Relaxed structures: P-3m1 HfS2(0001) on I-42d AgAlS2(110)

7 cells of HfS2(0001) on 2 of AgAlS2(110), with [1-100] along [1-11]; the film is strained by +4.0% and −0.2% in the plane and −1.2% along its normal. The learned potential PET-MAD placed the film on the substrate, for up to three pairs of terminations. DFT then relaxed up to 6 Å on each side of the interface, with the rest of the substrate held and the rest of the film rigid, and the same atoms of each slab alone.

The strained slab of P-3m1 HfS2(0001) alone (28 Hf and 56 S atoms), relaxed in r2SCAN+rVV10:
84
Lattice="6.5342 0 0 -3.0976 12.696 0 0 0 33.6" pbc="T T F"
S 5.612 1.019 6.683
S 2.369 2.832 6.682
S -0.874 4.646 6.681
S 2.417 6.46 6.681
S -0.825 8.275 6.681
S 2.467 10.089 6.681
S -0.776 11.902 6.682
Hf 3.455 1.01 8.086
Hf 0.212 2.824 8.084
Hf 3.502 4.637 8.082
Hf 0.258 6.452 8.084
Hf 3.55 8.265 8.082
Hf 0.308 10.079 8.084
Hf 3.601 11.893 8.084
S 1.294 1.007 9.486
S 4.585 2.821 9.485
S 1.341 4.635 9.484
S 4.633 6.448 9.483
S 1.391 8.261 9.484
S -1.853 10.075 9.484
S 1.439 11.889 9.486
S 5.679 0.985 12.482
S 2.436 2.798 12.482
S -0.807 4.612 12.482
S 2.485 6.426 12.482
S -0.758 8.239 12.482
S 2.533 10.053 12.482
S -0.71 11.867 12.482
Hf 3.519 0.98 13.885
Hf 0.276 2.793 13.885
Hf 3.567 4.607 13.885
Hf 0.324 6.421 13.885
Hf 3.615 8.235 13.885
Hf 0.373 10.048 13.885
Hf -2.87 11.862 13.885
S 1.352 0.975 15.289
S 4.643 2.789 15.289
S 1.4 4.603 15.289
S 4.692 6.416 15.289
S 1.449 8.23 15.289
S -1.794 10.044 15.289
S 1.497 11.858 15.289
S 5.679 0.985 18.297
S 2.436 2.798 18.297
S -0.807 4.612 18.297
S 2.485 6.426 18.297
S -0.758 8.239 18.297
S 2.533 10.053 18.297
S -0.71 11.867 18.297
Hf 3.519 0.98 19.7
Hf 0.276 2.793 19.7
Hf 3.567 4.607 19.7
Hf 0.324 6.421 19.7
Hf 3.615 8.235 19.7
Hf 0.373 10.048 19.7
Hf -2.87 11.862 19.7
S 1.352 0.975 21.104
S 4.643 2.789 21.104
S 1.4 4.603 21.104
S 4.692 6.416 21.104
S 1.449 8.23 21.104
S -1.794 10.044 21.104
S 1.497 11.858 21.104
S 5.724 0.961 24.116
S 2.482 2.775 24.116
S -0.761 4.589 24.116
S 2.53 6.402 24.116
S -0.713 8.216 24.116
S 2.578 10.03 24.116
S -0.664 11.843 24.116
Hf 3.566 0.95 25.517
Hf 0.323 2.763 25.517
Hf 3.614 4.577 25.517
Hf 0.371 6.391 25.517
Hf 3.663 8.205 25.517
Hf 0.42 10.018 25.517
Hf -2.823 11.832 25.517
S 1.408 0.95 26.919
S 4.699 2.763 26.919
S 1.456 4.577 26.919
S 4.748 6.391 26.919
S 1.505 8.204 26.919
S -1.738 10.018 26.919
S 1.553 11.832 26.919
